Relaxed structures from a DFT study of the In vacancy at the perfect screw dislocation in InP (F-43m)

They can include metastable forms and reference structures, such as a clean host or a free molecule. Learned potentials proposed many of the starting structures, and made any amorphous part.

The defect in the dipole's cell (In287P288, charge -3), relaxed in r2SCAN:
575
Lattice="22.1075 -20.4519 2.0873 21.4886 20.4519 -2.0897 0 0 16.707" pbc="T T T"
In 31.337 10.668 -1.025
P 14.394 9.731 -0.804
P 28.922 9.84 -0.792
In 14.387 7.169 -0.713
P 26.546 6.427 -0.566
P 21.659 9.804 -0.567
In 16.803 10.597 -0.643
In 24.074 10.672 -0.603
P 16.795 13.155 -0.616
In 26.475 14.099 -0.627
P 19.265 6.377 -0.54
In 21.675 7.246 -0.506
P 24.057 13.23 -0.539
In 19.202 14.024 -0.517
In 19.303 3.82 -0.371
P 19.165 16.577 -0.359
P 24.265 3.026 -0.262
In 26.723 3.879 -0.295
In 21.567 17.455 -0.325
In 42.317 0.41 0.03
In 24.281 0.473 0.004
P 21.449 20 -0.023
P 29.13 -0.326 0.081
In 5.93 0.491 0.103
P 26.764 -3.776 0.418
In 14.706 -3.066 0.415
In 31.623 0.51 0.429
P 5.897 3.044 0.41
In 37.385 3.742 0.407
In 29.16 -2.846 0.504
P 35.014 2.826 0.589
In 8.295 3.925 0.673
In 12.298 -6.536 0.843
P 12.356 -4.018 0.808
P 8.305 6.483 0.771
P 31.617 -7.195 0.852
In 32.586 7.29 0.919
P 10.745 9.802 1.003
P 32.569 9.84 1.026
In 10.741 7.232 1.109
P 9.848 -7.23 1.197
In 34.005 -6.315 1.202
P 30.189 6.444 1.231
In 13.165 10.622 1.233
P 33.93 -3.715 1.283
P 13.245 2.905 1.348
In 27.726 10.676 1.341
In 30.673 3.917 1.427
P 15.625 6.345 1.409
P 27.713 13.246 1.426
P 11.142 -0.596 1.525
In 18.034 7.206 1.529
In 25.317 7.28 1.514
P 18.025 9.767 1.46
P 25.298 9.838 1.475
In 20.436 10.634 1.522
In 15.57 14.026 1.45
In 36.37 -2.985 1.623
In 7.349 -2.868 1.576
In 15.645 3.78 1.571
P 22.903 6.411 1.588
P 20.421 13.191 1.569
In 22.832 14.06 1.57
P 4.946 -3.793 1.652
P 20.544 2.978 1.745
P 22.791 16.613 1.74
P 28.098 3.1 1.794
In 22.95 3.854 1.757
In 13.47 0.386 1.938
P 36.12 -0.451 1.993
P 18.258 -0.463 2.07
P 25.49 -0.358 2.149
P 7.179 -0.345 2.128
In 2.339 0.446 2.095
In 20.636 0.43 2.051
In 38.578 0.383 2.092
In 27.891 0.549 2.088
P 20.779 -17.49 2.4
In 23.186 -16.609 2.407
P 23.148 -3.808 2.41
In 18.301 -3.01 2.382
P 15.912 -3.897 2.516
In 25.552 -2.909 2.468
P 38.595 2.926 2.486
In 4.704 3.872 2.517
P 23.175 -14.049 2.559
In 18.326 -13.26 2.596
In 25.583 -13.175 2.641
In 20.743 -9.816 2.614
P 20.748 -7.255 2.565
In 23.153 -6.368 2.574
In 33.385 3.759 2.569
P 15.926 -14.14 2.702
P 18.338 -10.698 2.669
P 25.585 -10.61 2.669
P 27.993 -7.161 2.722
In 15.91 -6.445 2.661
P 30.382 -3.733 2.715
In 27.99 -9.723 2.81
In 11.059 -2.974 2.78
P 9.553 3.197 2.784
In 13.506 -9.833 2.886
P 13.507 -7.286 2.937
In 30.413 -6.315 2.902
P 33.79 6.332 2.922
In 9.421 0.651 2.962
P 11.985 6.378 3.241
In 31.337 10.68 3.163
P 35.268 -7.265 3.267
In 8.639 -6.31 3.337
In 32.709 -2.906 3.439
In 12.002 3.804 3.357
In 28.981 7.192 3.375
P 14.384 9.782 3.36
P 28.938 9.779 3.398
P 8.663 -3.739 3.541
In 14.397 7.213 3.46
In 16.8 10.62 3.529
P 16.787 13.181 3.55
In 26.479 14.09 3.545
P 19.262 6.368 3.636
P 26.531 6.429 3.597
P 21.658 9.799 3.611
In 24.072 10.666 3.575
P 24.06 13.223 3.639
P 37.65 -3.87 3.668
P 16.892 2.934 3.705
In 26.607 3.874 3.742
In 21.669 7.24 3.663
In 19.2 14.04 3.658
In 3.712 -2.959 3.789
In 40.055 -3.009 3.821
In 19.295 3.809 3.801
P 19.165 16.596 3.813
P 24.18 3.016 3.86
In 21.573 17.469 3.854
P 14.586 -0.508 4.094
P 39.941 -0.462 4.093
In 16.973 0.391 4.095
P 30.953 0.928 4.128
P 21.456 20.016 4.148
P 3.523 -0.422 4.155
P 21.821 -0.432 4.173
In 5.906 0.444 4.247
In 42.342 0.412 4.163
In 24.195 0.47 4.163
In 34.99 0.486 4.185
P 29.116 -0.302 4.278
P 24.404 -17.455 4.478
In 19.525 -16.661 4.51
P 19.507 -3.867 4.488
In 21.902 -2.981 4.467
In 19.52 -6.421 4.646
P 26.775 -3.742 4.619
In 14.639 -3.043 4.574
P 5.945 3.017 4.577
In 37.256 3.785 4.562
P 19.542 -14.099 4.672
P 26.795 -14.018 4.735
In 21.952 -13.219 4.655
P 21.959 -10.655 4.705
In 24.369 -9.773 4.747
P 17.121 -7.299 4.742
P 24.373 -7.207 4.684
P 34.764 3.001 4.657
In 14.696 -13.277 4.816
In 17.116 -9.853 4.769
In 26.782 -6.316 4.786
In 29.2 -2.892 4.773
P 32.58 -0.404 4.847
In 29.199 -13.142 4.927
P 14.714 -10.721 4.931
P 29.203 -10.585 4.917
In 8.338 3.967 4.881
P 31.626 -7.226 5.031
In 12.241 -6.339 5.006
P 12.21 -3.762 4.952
P 8.313 6.509 4.958
In 32.521 7.14 5.039
In 31.632 -9.793 5.145
P 32.527 9.725 5.194
P 10.75 9.795 5.187
In 34.058 -6.466 5.344
P 30.181 6.063 5.345
In 10.76 7.222 5.296
P 9.841 -7.204 5.384
P 34.086 -3.916 5.386
In 13.165 10.622 5.432
P 13.245 2.862 5.504
In 27.716 10.679 5.491
In 30.124 3.333 5.623
P 15.623 6.336 5.573
P 18.022 9.769 5.628
P 25.294 9.824 5.65
P 27.707 13.242 5.602
In 15.569 14.023 5.632
In 15.625 3.764 5.745
In 18.028 7.205 5.703
In 25.298 7.261 5.684
In 20.433 10.637 5.695
P 20.423 13.197 5.739
In 22.837 14.07 5.742
P 4.962 -3.809 5.826
In 36.461 -3.003 5.76
In 7.38 -2.911 5.753
In 9.511 0.498 5.794
P 22.885 6.404 5.764
P 27.641 2.94 5.902
P 20.522 2.968 5.923
In 22.928 3.849 5.926
P 22.813 16.627 5.911
P 36.417 -0.457 6.087
In 13.315 0.297 6.139
P 18.194 -0.472 6.217
In 20.576 0.417 6.218
In 38.793 0.415 6.219
P 7.153 -0.402 6.276
P 25.319 -0.45 6.298
In 2.375 0.439 6.297
In 27.688 0.415 6.275
In 18.252 -3.02 6.544
P 20.775 -17.494 6.563
In 23.184 -16.619 6.581
P 23.092 -3.851 6.591
P 38.584 2.946 6.592
P 23.174 -14.059 6.735
P 20.722 -7.273 6.746
P 15.862 -3.906 6.667
In 25.488 -2.977 6.667
In 4.726 3.852 6.666
In 18.311 -13.263 6.775
In 25.584 -13.188 6.822
P 18.321 -10.702 6.85
P 25.578 -10.627 6.848
In 20.727 -9.83 6.793
In 15.872 -6.457 6.824
In 23.126 -6.402 6.755
P 15.897 -14.115 6.889
P 27.981 -7.205 6.903
P 30.411 -3.821 6.918
P 9.537 2.938 6.909
In 13.453 -9.869 7.022
In 27.989 -9.766 6.992
P 13.461 -7.308 7.038
In 33.729 3.798 6.986
In 30.401 -6.382 7.086
P 32.874 -0.588 7.091
P 33.749 6.358 7.124
In 11.083 -2.908 7.202
P 11.237 -0.404 7.304
In 31.322 10.635 7.317
In 32.834 -3.115 7.434
P 11.971 6.3 7.417
In 28.962 7.137 7.423
P 35.261 -7.263 7.491
In 8.632 -6.301 7.531
In 11.938 3.698 7.495
P 14.388 9.726 7.529
P 28.925 9.729 7.514
In 14.38 7.157 7.63
In 16.795 10.598 7.705
In 24.068 10.671 7.744
P 16.787 13.161 7.724
In 26.479 14.108 7.717
P 8.655 -3.745 7.762
P 31.389 2.968 7.752
P 19.255 6.368 7.814
P 26.517 6.395 7.759
In 21.662 7.239 7.846
P 21.653 9.801 7.787
P 24.058 13.231 7.815
In 19.197 14.03 7.832
P 37.649 -3.87 7.86
P 16.88 2.919 7.886
In 40.055 -3.008 8.002
In 3.742 -2.945 7.966
In 19.273 3.807 7.982
In 26.503 3.85 8.004
P 19.17 16.586 7.984
In 21.576 17.462 8.02
P 24.1 2.987 8.056
In 35.122 0.372 8.153
P 14.668 -0.523 8.299
P 39.953 -0.462 8.304
P 3.649 -0.401 8.334
In 17.009 0.369 8.308
In 42.349 0.416 8.347
P 21.476 20.011 8.305
P 21.752 -0.445 8.357
P 28.893 -0.43 8.379
In 24.137 0.443 8.359
In 6.084 0.469 8.477
P 24.416 -17.459 8.648
In 21.861 -2.992 8.646
In 19.52 -16.643 8.657
P 19.463 -3.869 8.659
In 31.229 0.547 8.67
P 19.543 -14.091 8.843
In 21.953 -13.224 8.827
In 19.491 -6.423 8.821
P 26.736 -3.817 8.789
In 14.645 -3.045 8.767
P 5.932 3.017 8.762
In 37.406 3.756 8.771
P 26.806 -14.035 8.911
P 21.949 -10.666 8.879
In 17.092 -9.849 8.943
In 24.358 -9.796 8.926
P 17.087 -7.293 8.917
P 24.35 -7.239 8.859
In 29.144 -2.934 8.918
P 35.008 2.854 8.941
In 14.676 -13.255 9.005
In 26.758 -6.368 8.966
In 8.368 3.783 9.007
In 29.215 -13.171 9.136
P 14.678 -10.695 9.103
P 29.209 -10.608 9.108
P 8.334 6.373 9.13
P 31.629 -7.237 9.22
In 12.275 -6.473 9.179
P 12.291 -3.961 9.193
In 31.637 -9.805 9.332
In 32.557 7.233 9.271
P 10.746 9.756 9.365
P 32.549 9.793 9.38
P 9.841 -7.257 9.549
In 10.751 7.182 9.458
In 34.035 -6.4 9.557
P 34.023 -3.822 9.619
P 30.117 6.495 9.593
In 13.168 10.575 9.588
In 27.715 10.636 9.636
P 13.206 2.831 9.701
In 30.121 3.977 9.758
P 15.607 6.316 9.76
P 18.01 9.755 9.812
P 25.286 9.813 9.816
P 27.695 13.204 9.757
In 15.569 14.003 9.807
In 15.596 3.737 9.922
P 22.887 6.393 9.94
In 18.015 7.188 9.883
In 25.302 7.257 9.855
In 20.423 10.626 9.875
P 20.405 13.187 9.922
In 22.819 14.057 9.919
P 4.981 -3.785 10.014
In 36.444 -3.023 9.959
In 7.408 -2.851 9.963
P 20.494 2.959 10.112
P 27.751 3.004 10.068
In 22.893 3.837 10.133
P 22.777 16.612 10.096
P 10.993 -0.769 10.197
P 36.284 -0.483 10.289
In 13.276 0.263 10.29
In 2.383 0.44 10.421
In 20.572 0.411 10.444
In 27.711 0.442 10.444
In 38.707 0.389 10.405
P 18.184 -0.471 10.459
P 25.335 -0.422 10.474
P 7.27 -0.337 10.579
P 20.775 -17.486 10.715
In 23.191 -16.615 10.745
In 18.261 -3.018 10.744
P 23.094 -3.843 10.755
In 25.493 -2.959 10.826
P 38.656 2.927 10.817
P 23.174 -14.057 10.908
In 18.317 -13.26 10.949
P 20.718 -7.271 10.911
In 23.122 -6.395 10.924
P 15.869 -3.891 10.874
In 4.727 3.855 10.862
In 25.587 -13.195 10.991
P 18.318 -10.701 11.016
P 25.582 -10.63 11.022
In 20.725 -9.828 10.964
In 15.879 -6.439 11.021
P 15.909 -14.132 11.05
P 27.994 -7.196 11.08
P 30.45 -3.779 11.073
In 13.48 -9.843 11.235
In 27.991 -9.755 11.165
P 9.549 3.082 11.209
In 33.794 3.777 11.153
P 13.477 -7.295 11.273
In 30.414 -6.345 11.262
In 11.068 -2.971 11.346
P 33.788 6.346 11.299
In 31.279 0.59 11.518
In 31.338 10.66 11.514
P 35.277 -7.321 11.636
P 11.982 6.335 11.608
In 8.618 -6.353 11.686
In 9.542 0.553 11.686
In 11.981 3.752 11.705
In 28.909 7.3 11.73
P 14.377 9.757 11.729
P 28.911 9.85 11.739
In 32.862 -3.051 11.77
P 31.381 3.121 11.775
In 14.389 7.187 11.816
P 8.643 -3.805 11.945
In 16.791 10.606 11.887
In 24.066 10.648 11.923
P 16.775 13.167 11.917
In 26.464 14.066 11.877
P 37.666 -3.895 12.033
P 19.251 6.352 11.993
P 26.509 6.426 11.95
In 21.664 7.222 12.026
P 21.65 9.783 11.962
P 24.045 13.206 11.986
In 19.185 14.034 12.017
In 3.703 -2.962 12.131
P 16.862 2.911 12.072
In 26.536 3.872 12.144
In 40.064 -3.015 12.176
P 24.137 2.996 12.233
In 19.274 3.79 12.182
P 19.141 16.59 12.184
In 21.549 17.466 12.21
P 14.464 -0.504 12.549
P 39.975 -0.468 12.451
P 3.504 -0.426 12.52
P 21.831 -0.438 12.539
P 29.063 -0.347 12.504
In 16.884 0.365 12.495
In 35.301 0.375 12.54
In 42.367 0.414 12.501
P 21.412 20.013 12.517
In 5.892 0.435 12.611
In 24.219 0.452 12.571
P 24.419 -17.46 12.815
In 19.572 -16.651 12.844
P 19.5 -3.872 12.837
In 21.893 -2.985 12.825
P 33.011 -0.687 12.834
P 26.753 -3.78 12.946
P 19.55 -14.092 13.017
In 21.957 -13.216 13.002
P 24.357 -7.221 13.027
In 19.515 -6.423 12.999
In 14.652 -3.028 12.962
In 29.162 -2.876 13.044
P 5.932 3.009 12.951
In 37.439 3.779 12.964
P 26.8 -14.035 13.084
P 21.953 -10.656 13.052
In 17.115 -9.854 13.122
In 24.361 -9.781 13.093
P 17.115 -7.301 13.09
In 26.764 -6.336 13.128
P 35.055 2.884 13.14
In 14.712 -13.276 13.181
In 8.326 3.959 13.243
In 29.215 -13.189 13.262
P 14.711 -10.722 13.279
P 29.203 -10.627 13.266
P 8.307 6.5 13.323
P 31.624 -7.257 13.392
In 12.252 -6.43 13.389
P 12.262 -3.877 13.4
In 31.624 -9.817 13.496
In 32.567 7.215 13.45
P 10.745 9.791 13.545
In 10.751 7.221 13.641
P 32.56 9.78 13.556
P 9.835 -7.235 13.734
In 34.072 -6.558 13.735
P 34.124 -4.051 13.787
P 30.144 6.436 13.773
In 13.164 10.602 13.809
P 13.201 2.825 13.918
In 30.164 3.877 13.929
P 15.609 6.313 13.937
In 27.696 10.693 13.859
P 18.017 9.755 13.985
P 25.287 9.819 14.006
In 20.429 10.625 14.048
P 27.683 13.247 13.952
In 15.562 14.009 14.009
In 36.463 -3.054 14.138
In 7.341 -2.948 14.091
In 15.603 3.739 14.112
P 22.897 6.398 14.127
In 18.019 7.19 14.059
In 25.309 7.258 14.057
P 20.416 13.185 14.093
In 22.829 14.058 14.093
P 4.926 -3.829 14.178
P 27.769 3.038 14.237
P 20.56 2.973 14.295
In 22.981 3.844 14.337
P 22.785 16.613 14.264
In 9.375 0.585 14.519
P 18.235 -0.472 14.563
P 36.507 -0.533 14.568
In 2.321 0.445 14.642
In 20.62 0.422 14.588
In 38.84 0.385 14.611
In 27.945 0.506 14.629
P 7.045 -0.444 14.697
P 25.51 -0.378 14.656
In 13.325 0.314 14.711
P 20.801 -17.49 14.906
In 23.203 -16.613 14.919
P 23.133 -3.819 14.935
In 18.293 -3.015 14.911
P 15.905 -3.909 15.028
In 25.532 -2.92 14.996
P 38.686 2.922 14.999
In 4.701 3.876 15.019
P 23.18 -14.053 15.081
In 18.339 -13.248 15.129
In 20.743 -9.814 15.144
P 20.742 -7.256 15.093
In 23.146 -6.375 15.102
P 32.861 -0.557 15.08
P 15.935 -14.114 15.242
In 25.587 -13.178 15.162
P 18.338 -10.69 15.199
P 25.579 -10.618 15.194
P 27.983 -7.195 15.24
In 15.904 -6.459 15.187
P 30.405 -3.78 15.217
In 27.989 -9.753 15.324
In 33.758 3.755 15.33
In 13.497 -9.875 15.395
P 13.504 -7.329 15.418
In 30.395 -6.332 15.415
P 9.51 3.036 15.357
P 33.786 6.343 15.484
In 11.046 -3.128 15.551
In 32.839 -3.017 15.716
P 11.966 6.343 15.781
P 35.258 -7.291 15.897
In 8.614 -6.35 15.872
P 31.409 2.906 15.876
In 11.933 3.767 15.88
In 28.95 7.283 15.895
P 11.136 -0.6 15.963
P 8.606 -3.796 16.107
P 16.905 2.936 16.242
P 37.624 -3.891 16.265
In 3.705 -2.954 16.31
In 40.024 -3.017 16.382
In 34.931 0.33 16.504
In 17.096 0.4 16.645
P 14.763 -0.534 16.686
P 39.926 -0.475 16.733
P 3.541 -0.413 16.695
P 21.873 -0.412 16.703
P 24.399 -17.452 17.006
In 19.584 -16.64 17.028
P 19.521 -3.855 17.016
In 21.92 -2.963 17
P 19.565 -14.085 17.198
In 21.968 -13.21 17.179
P 21.963 -10.65 17.232
P 24.368 -7.213 17.209
In 19.528 -6.412 17.177
P 26.794 -14.012 17.261
In 17.119 -9.849 17.302
In 24.369 -9.773 17.274
P 17.126 -7.292 17.272
In 26.774 -6.331 17.3
In 14.702 -13.266 17.365
In 29.191 -13.118 17.468
P 14.711 -10.704 17.47
P 29.203 -10.563 17.45
In 31.634 -9.766 17.674
